Relaxed structures from a DFT study of the reaction O-H* + SiMe3(NMe2) → O-SiMe3* + HNMe2 (first ligand exchange) on hydroxylated monoclinic ZrO2(-111), with 4.5 bridging OH per nm²

They can include metastable forms and reference structures, such as a clean host or a free molecule. Learned potentials proposed many of the starting structures, and made any amorphous part.

A slab (C3H20O78SiZr36), relaxed in r2SCAN+rVV10 with the first 45 atoms held:
138
Lattice="11.9703 0 0 -4.9808 11.1149 0 0 0 27.5" pbc="T T F"
H 0.136 2.003 6.001
H 6.455 5.707 6.001
H 0.808 9.414 6
H 7.439 2.711 6.131
H 1.79 6.416 6.131
H -3.862 10.115 6.135
O -0.314 2.757 6.399
O 6.005 6.461 6.4
O 0.357 10.167 6.4
O 7.946 3.331 6.665
O 2.297 7.037 6.664
O -3.355 10.739 6.665
O 10.665 0.424 7.316
O 5.014 4.129 7.315
O -0.636 7.834 7.316
O 4.149 0.677 7.63
O 8.146 0.699 7.563
Zr 9.684 2.355 7.648
O -1.501 4.382 7.631
O 2.496 4.404 7.561
Zr 4.033 6.059 7.648
O -3.155 8.109 7.562
O 4.819 8.087 7.63
Zr -1.617 9.764 7.647
Zr 3.741 2.632 8.046
Zr -1.91 6.337 8.046
Zr 4.411 10.042 8.046
Zr 6.226 0.108 8.101
Zr 0.575 3.813 8.1
Zr 6.894 7.518 8.101
O 1.751 2.014 8.175
O 8.07 5.719 8.178
O 2.42 9.424 8.178
Zr 0.501 0.4 8.405
Zr 6.821 4.106 8.405
Zr 1.17 7.811 8.405
O 5.89 2.14 8.743
O 0.24 5.845 8.743
O 6.559 9.55 8.743
O -0.659 2.231 9.026
O 5.661 5.936 9.027
O 0.01 9.641 9.027
O 8.57 3.07 9.241
O 2.919 6.775 9.241
O -2.731 10.48 9.241
O 3.795 3.018 9.993
O -1.846 6.725 9.988
O 4.471 10.449 9.972
O 6.681 0.201 10.308
O 1.038 3.898 10.328
O 7.352 7.599 10.307
O 0.245 0.323 10.546
O 6.568 4.029 10.545
O 0.907 7.719 10.542
Zr 5.559 2.04 10.844
Zr 6.227 9.44 10.833
Zr -0.09 5.733 10.856
O 4.246 0.469 11.003
O -1.404 4.172 11.005
O 4.91 7.866 10.984
Zr 0.387 9.747 11.139
Zr -0.27 2.337 11.201
Zr 6.033 6.048 11.168
Zr 8.625 3.567 11.262
Zr 2.971 7.254 11.256
Zr -2.686 10.987 11.27
O 4.092 5.428 11.431
O -1.547 9.147 11.443
O 9.753 1.73 11.454
Zr 8.418 0.166 11.564
Zr 2.766 3.851 11.61
Zr -2.872 7.577 11.572
O 1.792 1.88 11.913
O 8.099 5.598 11.892
O 2.44 9.285 11.862
O 7.308 2.01 12.105
O 1.651 5.695 12.125
O -3.994 9.396 12.067
O 5.131 10.222 12.399
O 4.554 2.889 12.45
O -1.11 6.607 12.455
O -0.189 2.927 13.202
O 6.105 6.577 13.196
O 0.477 10.291 13.167
O 9.015 3.695 13.397
O 3.341 7.367 13.389
O -2.277 11.066 13.412
O 8.11 0.067 13.676
O 2.453 3.743 13.724
O -3.175 7.521 13.69
O 0.19 0.211 13.859
Zr 7.85 5.521 14.029
Zr 2.24 9.188 14.002
Zr 1.531 1.745 14.104
O 0.923 7.632 14.239
Zr 7.805 2.114 14.323
O 6.609 3.913 14.263
Zr 2.098 5.792 14.333
Zr -3.591 9.545 14.274
Zr 5.262 10.705 14.314
Zr 4.617 3.281 14.385
Zr -1.066 7.046 14.393
Zr -0.579 10.979 14.712
O 9.852 1.533 14.804
Zr -1.324 3.605 14.767
O 4.192 5.242 14.795
O 0.164 5.257 14.843
Zr 4.963 7.261 14.782
O 6.495 8.968 14.841
O 5.901 1.511 14.867
O -1.518 9.039 14.98
O 3.404 1.735 15.094
O -2.33 5.537 15.119
O 4.002 9.18 15.101
O 0.366 2.575 15.746
O 1.13 9.98 15.73
O 6.715 6.32 15.761
O -3.306 10.862 15.918
O 8.688 3.18 16.029
O 2.981 6.869 16.017
H 1.638 10.615 16.247
H 7.226 6.917 16.32
H 0.218 1.928 16.443
H 8.234 3.93 16.43
H 2.524 7.62 16.414
H -3.01 8.138 17.353
H -0.634 10.094 17.524
Si -3.075 10.612 17.515
H 4.054 0.739 17.606
H 7.317 8.718 17.717
C -3.591 8.859 17.938
C -1.273 10.873 17.952
H -0.195 0.643 18.226
H 1.202 1.729 18.369
C 0.863 0.698 18.503
H -3.436 8.62 18.993
H -1.114 10.85 19.033
H 0.92 0.479 19.573

A slab (C3H20O78SiZr36), relaxed in r2SCAN+rVV10 with the first 45 atoms held:
138
Lattice="11.9703 0 0 -4.9808 11.1149 0 0 0 27.5" pbc="T T F"
H 0.136 2.003 6.001
H 6.455 5.707 6.001
H 0.808 9.414 6
H 7.439 2.71 6.131
H 1.79 6.416 6.131
H -3.862 10.115 6.135
O -0.314 2.757 6.399
O 6.005 6.461 6.4
O 0.357 10.167 6.4
O 7.946 3.331 6.665
O 2.297 7.037 6.664
O -3.355 10.739 6.665
O 10.665 0.424 7.316
O 5.014 4.129 7.315
O -0.636 7.834 7.316
O 4.15 0.677 7.63
O 8.146 0.699 7.563
Zr 9.684 2.355 7.648
O -1.501 4.382 7.631
O 2.496 4.404 7.561
Zr 4.033 6.059 7.648
O -3.154 8.109 7.562
O 4.819 8.087 7.63
Zr -1.617 9.764 7.648
Zr 3.741 2.632 8.046
Zr -1.91 6.337 8.046
Zr 4.411 10.042 8.046
Zr 6.226 0.108 8.101
Zr 0.575 3.813 8.1
Zr 6.894 7.518 8.101
O 1.75 2.014 8.175
O 8.07 5.719 8.178
O 2.42 9.424 8.178
Zr 0.501 0.4 8.405
Zr 6.821 4.106 8.405
Zr 1.17 7.811 8.405
O 5.89 2.14 8.743
O 0.24 5.845 8.743
O 6.559 9.55 8.743
O -0.659 2.231 9.026
O 5.661 5.936 9.027
O 0.01 9.641 9.027
O 8.57 3.07 9.241
O 2.919 6.775 9.241
O -2.731 10.48 9.24
O 3.794 3.002 9.997
O -1.847 6.731 9.989
O 4.462 10.43 9.98
O 6.681 0.201 10.309
O 1.04 3.893 10.33
O 7.349 7.592 10.305
O 0.245 0.324 10.543
O 6.564 4.02 10.547
O 0.912 7.718 10.541
Zr 5.556 2.028 10.848
Zr 6.229 9.441 10.845
Zr -0.093 5.738 10.857
O 4.242 0.461 11.031
O -1.402 4.178 11.01
O 4.918 7.87 11.031
Zr 0.4 9.74 11.127
Zr -0.279 2.339 11.176
Zr 6.042 6.04 11.169
Zr 8.621 3.568 11.256
Zr 2.974 7.249 11.255
Zr -2.691 10.95 11.281
O 9.739 1.745 11.412
O 4.085 5.417 11.408
O -1.539 9.14 11.445
Zr 8.432 0.17 11.579
Zr 2.775 3.851 11.605
Zr -2.878 7.579 11.583
O 1.783 1.851 11.918
O 8.108 5.598 11.884
O 2.461 9.278 11.861
O 7.304 2.003 12.113
O 1.652 5.691 12.123
O -4.003 9.396 12.058
O 5.206 10.339 12.419
O 4.546 2.875 12.466
O -1.105 6.606 12.46
O 0.504 10.294 13.137
O -0.219 2.846 13.195
O 6.083 6.461 13.193
O 8.986 3.693 13.389
O 3.348 7.357 13.389
O -2.355 11.026 13.483
O 8.096 0.046 13.686
O 2.442 3.733 13.718
O -3.178 7.489 13.702
Zr 7.837 5.494 14.029
Zr 2.237 9.175 14.005
Zr 1.512 1.763 14.058
O 0.93 7.614 14.226
O 0.252 0.172 14.329
Zr 7.797 2.106 14.314
O 6.593 3.885 14.316
Zr 2.103 5.786 14.329
Zr 4.595 3.248 14.41
Zr -1.058 7.031 14.401
Zr -3.601 9.454 14.412
Zr 5.241 10.67 14.377
O 6.371 8.837 14.588
O 9.835 1.553 14.728
Zr -0.551 10.959 14.666
Zr -1.347 3.583 14.778
O 4.178 5.199 14.809
Zr 4.963 7.247 14.77
O 5.869 1.489 14.851
O 0.181 5.242 14.87
O -1.437 9.041 14.914
O 3.328 1.686 15.144
O -2.321 5.505 15.111
O 3.957 9.177 15.143
O 1.108 9.98 15.732
O 0.367 2.6 15.767
O 6.734 6.338 15.763
O 8.705 3.159 16.029
O 2.977 6.843 16.019
H 1.638 10.605 16.237
H 0.872 3.178 16.349
H 7.259 6.974 16.265
H 8.259 3.906 16.444
H 2.528 7.598 16.417
O -3.612 9.602 16.397
H 11.048 0.611 16.761
H 5.298 10.107 17.012
C 5.978 10.861 17.428
H 1.951 1.115 17.817
Si -4.303 10.122 17.778
H 10.476 0.114 18.338
C 1.775 0.312 18.539
H 6.771 7.925 18.525
H -2.234 11.008 18.815
C 7.461 8.669 18.936
H -3.553 8.171 19.115
H 1.335 0.754 19.435
H 7.061 8.978 19.904

A slab (C3H20O78SiZr36), relaxed in r2SCAN+rVV10 with the first 45 atoms held:
138
Lattice="11.9703 0 0 -4.9808 11.1149 0 0 0 27.5" pbc="T T F"
H 0.136 2.003 6.001
H 6.455 5.707 6.001
H 0.808 9.414 6
H 7.439 2.711 6.131
H 1.79 6.416 6.131
H -3.862 10.115 6.135
O -0.314 2.757 6.399
O 6.005 6.461 6.4
O 0.357 10.167 6.4
O 7.946 3.331 6.665
O 2.297 7.037 6.664
O -3.355 10.739 6.665
O 10.665 0.424 7.316
O 5.014 4.129 7.315
O -0.636 7.834 7.316
O 4.149 0.677 7.63
O 8.146 0.699 7.563
Zr 9.684 2.355 7.648
O -1.501 4.382 7.631
O 2.496 4.404 7.561
Zr 4.033 6.059 7.648
O -3.155 8.109 7.562
O 4.819 8.087 7.63
Zr -1.617 9.764 7.647
Zr 3.741 2.632 8.046
Zr -1.91 6.337 8.046
Zr 4.411 10.042 8.046
Zr 6.226 0.108 8.101
Zr 0.575 3.813 8.1
Zr 6.894 7.518 8.101
O 1.751 2.014 8.175
O 8.07 5.719 8.178
O 2.42 9.424 8.178
Zr 0.501 0.4 8.405
Zr 6.821 4.106 8.405
Zr 1.17 7.811 8.405
O 5.89 2.14 8.743
O 0.24 5.845 8.743
O 6.559 9.55 8.743
O -0.659 2.231 9.026
O 5.661 5.936 9.027
O 0.01 9.641 9.027
O 8.57 3.07 9.241
O 2.919 6.775 9.241
O -2.731 10.48 9.241
O 3.796 3.014 9.986
O -1.853 6.719 9.989
O 4.466 10.422 9.989
O 6.685 0.194 10.317
O 1.033 3.901 10.316
O 7.355 7.605 10.319
O 0.242 0.315 10.545
O 6.561 4.02 10.545
O 0.911 7.727 10.546
Zr 5.563 2.03 10.843
Zr -0.09 5.736 10.845
Zr 6.231 9.44 10.845
O 4.246 0.464 11.012
O -1.404 4.169 11.014
O 4.915 7.874 11.011
Zr -0.284 2.34 11.171
Zr 6.037 6.045 11.169
Zr 0.388 9.751 11.17
Zr 8.618 3.554 11.263
Zr 2.967 7.266 11.265
Zr -2.682 10.967 11.261
O 9.743 1.725 11.42
O 4.091 5.433 11.42
O -1.556 9.137 11.425
Zr 8.425 0.158 11.586
Zr 2.773 3.867 11.581
Zr -2.875 7.569 11.587
O 1.775 1.875 11.884
O 8.1 5.578 11.885
O 2.44 9.288 11.892
O 7.302 1.994 12.109
O 1.65 5.701 12.11
O -3.996 9.405 12.11
O 4.535 2.885 12.431
O -1.108 6.589 12.444
O 5.21 10.29 12.441
O -0.228 2.839 13.199
O 6.1 6.544 13.192
O 0.448 10.258 13.203
O 8.995 3.654 13.399
O 3.34 7.368 13.396
O -2.298 11.074 13.397
O 8.103 0.051 13.687
O 2.442 3.755 13.684
O -3.204 7.458 13.691
Zr 1.523 1.783 14.023
Zr 7.85 5.482 14.023
Zr 2.192 9.201 14.04
O 0.267 0.179 14.24
Zr 7.76 2.082 14.334
O 6.589 3.886 14.256
Zr 2.118 5.789 14.323
O 0.943 7.582 14.264
Zr -3.537 9.493 14.327
Zr 4.597 3.262 14.368
Zr -1.046 6.967 14.385
Zr 5.27 10.672 14.38
O 5.825 1.502 14.819
O 9.84 1.514 14.808
Zr -1.352 3.538 14.791
O 4.192 5.223 14.78
Zr 4.975 7.243 14.78
O -1.467 8.927 14.812
Zr -0.678 10.969 14.774
O 0.197 5.197 14.878
O 6.517 8.904 14.873
O 3.316 1.771 15.118
O -2.323 5.466 15.117
O 4 9.163 15.106
O 0.392 2.56 15.767
O 6.714 6.267 15.763
O 1.077 9.987 15.751
O 8.638 3.139 16.035
O 3.023 6.829 16.038
O -2.681 10.549 16.033
H 0.904 3.188 16.287
H 7.223 6.901 16.28
H 1.829 0.183 16.419
H 8.184 3.894 16.428
H 2.585 7.58 16.45
Si 1.092 9.901 17.403
H 0.702 7.423 17.477
H -0.801 8.355 17.571
H 4.055 0.243 17.685
H 5.556 1.189 17.741
H 3.466 9.176 17.738
H 3.308 10.929 17.71
C 0.239 8.315 17.911
C 5.092 0.245 18.038
C 2.833 10.006 18.056
H 0.231 8.182 18.996
H 5.043 0.224 19.13
H 2.825 10.026 19.149
